Relaxed surfaces of La4Tc2MoLiO12 (P-1)

Miller indices refer to the conventional cell with roughly a = 5.6 Å, b = 5.7 Å, c = 7.9 Å, alpha = 90.0°, beta = 89.9°, gamma = 90.0°. A slab's termination, or an adsorbate's site, needn't be the most stable one. Unless it was free, the lattice is the bulk crystal's, which may come from another functional.

A (112) slab (16 La, 4 Li, 4 Mo, 48 O and 8 Tc atoms, net moment 12 μB), relaxed in r2SCAN:
80
Lattice="8.0061 0 0 -0.2487 11.3124 0 0 0 27.1326" pbc="T T F"
O 6.276 0.057 8.038
O 5.673 8.698 8.218
O 1.759 10.986 8.323
O 6.263 3.215 8.454
La 3.998 10.186 8.886
O 4.106 1.442 9.075
La 7.682 10.075 9.052
Mo 2.149 1.304 9.404
Tc 6.071 1.451 9.366
O 4.087 6.554 9.402
Tc 5.957 7.252 9.397
O -0.071 7.674 9.405
Li 1.877 7.271 9.569
La 4.42 4.202 9.655
O 0.074 1.401 9.82
La -0.03 3.983 9.784
O 2.305 3.169 10.449
O 6.418 5.519 10.444
O 2.56 8.858 10.529
O 5.499 11.091 10.607
O 1.659 5.879 10.936
O 5.807 2.695 11.006
O 5.747 8.172 11.085
O 2.408 0.443 11.177
O -0.016 9.911 11.619
La -0.106 7.162 11.929
La 3.72 7.166 11.928
Tc 2.109 4.276 12.102
O 4.049 4.771 12.079
Tc 1.976 9.946 12.127
O 0.159 3.768 12.212
Mo 5.961 9.917 12.2
Li 6.045 4.296 12.26
La 0.404 1.359 12.405
La 4.357 1.387 12.365
O 3.933 9.984 12.712
O 2.54 2.686 13.248
O 1.706 8.269 13.214
O 6.436 0.27 13.385
O 6.57 5.927 13.425
O 1.858 5.445 13.747
O 1.475 11.1 13.708
O 5.753 3.029 13.884
O 6.339 8.758 13.918
O 4.112 7.043 14.42
La 7.89 4.356 14.728
La 3.937 4.328 14.767
Li 2.249 1.419 14.872
O 0.128 1.947 14.92
Mo 2.084 7.11 14.933
Tc 6.185 1.439 15.03
Tc 6.069 7.081 15.005
O 4.245 0.944 15.053
La 0.145 9.865 15.204
La 4.325 9.862 15.205
O 0.055 7.117 15.513
O 5.885 5.272 15.956
O 2.298 8.855 16.048
O 2.487 3.02 16.126
O 6.386 11.149 16.196
O 2.546 5.936 16.526
O 5.485 8.17 16.604
O 1.875 0.196 16.689
O 5.989 2.546 16.684
La 0.318 1.732 17.348
O 0.214 4.314 17.312
La 3.873 1.513 17.478
Li 6.168 9.756 17.564
Mo 6.145 4.411 17.729
O 0.11 9.353 17.728
Tc 2.088 9.775 17.736
O 3.958 10.473 17.73
Tc 2.223 4.264 17.767
O 4.187 4.273 18.058
La 0.363 6.952 18.081
La 4.047 6.841 18.247
O 2.031 2.5 18.679
O 6.286 6.041 18.81
O 2.372 8.329 18.914
O 2.018 5.658 19.095

A (010) slab (8 La, 2 Li, 2 Mo, 24 O and 4 Tc atoms, net moment 6 μB), relaxed in r2SCAN with the first 16 atoms held:
40
Lattice="5.5704 0 0 0.0211 7.9723 0 0 0 26.634" pbc="T T F"
La 2.687 2.181 11.662
O 0.473 6.121 11.751
Tc 5.519 0.085 11.903
Li 5.529 4.072 11.903
O 5.015 2.022 12.055
La 2.801 5.962 12.143
O 1.543 0.474 13.092
O 1.653 3.748 13.097
O 4.383 7.678 13.537
O 4.367 4.413 13.653
La 5.571 2.223 14.425
O 2.293 6.069 14.656
Mo 2.717 0.114 14.761
Tc 2.727 4.1 14.761
O 3.161 2.131 14.866
La 5.454 5.977 15.096
O 4.699 4.189 8.058
O 4.685 7.901 8.131
La 5.562 2.084 8.911
O 2.566 6.031 8.903
Mo 2.956 0.033 9.043
Tc 2.989 4.112 9.023
O 3.154 2.093 9.054
La 0.076 5.978 9.333
O 1.24 3.787 10.025
O 1.144 0.441 10.253
O 3.886 4.342 10.69
O 3.821 7.757 10.814
O 0.964 0.378 15.765
O 1.075 3.783 15.822
O 3.812 4.491 16.381
O 3.921 7.78 16.379
Tc 0.098 0.24 17.477
La 2.758 2.323 17.548
O 0.355 6.182 17.453
Li 0.216 4.022 17.611
O 5.119 2.073 17.747
La 2.654 6.034 17.908
O 1.717 0.338 18.487
O 2.056 4.072 18.648

A (-111) slab (12 La, 3 Li, 3 Mo, 36 O and 6 Tc atoms, net moment 9 μB), relaxed in r2SCAN with the first 24 atoms held:
60
Lattice="7.9582 0 0 3.8033 8.9379 0 0 0 26.3945" pbc="T T F"
O 2.199 2.179 11.436
O 7.721 5.804 11.389
Tc 5.777 6.279 11.584
Li 9.756 6.279 11.584
O 5.551 1.44 11.732
O 3.832 6.753 11.779
O 5.413 4.408 12.25
La 11.467 8.93 12.64
La 3.697 0.047 12.778
O 7.826 2.908 12.917
O 2.061 4.657 12.923
O 9.305 7.497 13.271
Tc 1.834 2.714 13.369
Mo 5.813 2.714 13.369
O 6.124 6.87 13.466
O 1.606 0.771 13.814
O 3.8 2.521 13.82
La 7.928 5.382 13.959
La 3.961 5.436 14.098
O 6.212 1.021 14.487
O 6.075 3.989 15.005
O 3.638 7.614 14.958
Li 5.673 8.088 15.153
Tc 9.652 8.088 15.153
O 3.111 5.459 7.335
Tc 9.802 4.396 8.017
O 8.029 5.027 8.188
Li 6.241 4.404 8.299
O 5.603 8.373 8.379
O 1.769 2.603 8.63
La 3.723 7.114 9.122
La 7.55 7.212 9.136
O 3.995 0.988 9.4
O 6.146 2.903 9.352
O 5.476 5.637 9.646
Mo 1.998 0.91 9.683
Tc 5.963 0.912 9.664
O 2.263 4.908 9.883
O 9.602 7.855 10.008
O 7.933 0.764 10.174
La 4.085 3.426 10.471
La 8.118 3.549 10.578
O 6.148 8.19 10.978
O 1.532 3.276 15.305
O 7.669 8.446 15.448
O 9.308 6.166 15.735
La 3.575 1.816 16.234
La 7.683 1.838 16.404
O 3.8 4.826 16.546
O 1.342 0.175 16.937
Tc 5.821 4.584 16.923
O 5.563 2.62 17.122
Mo 9.773 4.505 17.071
O 9.924 8.667 17.069
O 7.787 4.435 17.244
La 3.853 7.244 17.479
La 7.915 7.031 17.571
O 2.149 2.919 17.855
O 5.84 6.117 18.111
O 9.858 5.939 18.33
